Crystal record: K2ZnSiS4 (I-4)

K2ZnSiS4 was built from Li2ZnSiS4 (I-4; itself a constructed crystal) by replacing Li by K.

How was it computed?
Our DFT code relaxed the cell in r2SCAN, with our DFT code's soft PAW datasets, plane waves to 500 eV, Gaussian smearing of 0.02 eV. That geometry also served for the hybrid HSE06 (VASP). A copy was also relaxed with PBEsol (our DFT code).

Computing times, on virtual CPUs of a shared Intel Xeon server
Method | k-points | One run
r2SCAN (our DFT code) | 7×7×7 | 2.7 min on 1 CPU
PBEsol (our DFT code) | 7×7×7 | 88 s on 1 CPU
mBEEF (VASP) | 7×7×7 | not given
r2SCAN+D3(BJ)-ATM (our DFT code) | 7×7×7 | 72 s on 1 CPU
HSE06 (VASP) | 4×4×4 | not given
DD-r2SCANH (VASP) | 4×4×4 | not given
One run is the wall time to compute the 8-atom cell from scratch, at fixed geometry with those k-points, plus any analysis of its bands, orbitals and charges, which differs between methods. One run of DD-r2SCANH (VASP) leaves out the run for its permittivity.

The cell's proportions changed by 51% as it relaxed. The formation energy's elemental references include the S8 molecule.

Where are the atoms?
data_K2ZnSiS4
_symmetry_space_group_name_H-M 'I-4'
_symmetry_Int_Tables_number 82
_cell_length_a 6.881
_cell_length_b 6.881
_cell_length_c 8.251
_cell_angle_alpha 90
_cell_angle_beta 90
_cell_angle_gamma 90
loop_
_atom_site_label
_atom_site_fract_x
_atom_site_fract_y
_atom_site_fract_z
K1 0 0 0
K2 0.5 0 0.25
Si1 0 0.5 0.25
S1 0.144 0.2738 0.3811
Zn1 0 0 0.5

What is known of its stability?
At 0 K, r2SCAN finds no imaginary vibration at the zone centre, though the machine-learned potential PET-OMAD-S finds it unstable, with imaginary vibration in a supercell of 64 atoms (down to 36i cm⁻¹).

What does the calculation predict?
Property | Method and value
Band gap (eV) | r2SCAN gives 3.87, HSE06 gives 4.45, PBEsol gives 3.21
Formation energy (eV/atom) | r2SCAN gives −1.204, PBEsol gives −1.039
Volume per atom (Å³) | r2SCAN gives 24.41, PBEsol gives 23.90
Mean static permittivity | r2SCAN gives 8.9, PBEsol gives 9.7

In r2SCAN the gap is direct; the valence edge is mainly S p; the conduction edge is mainly K s and S s.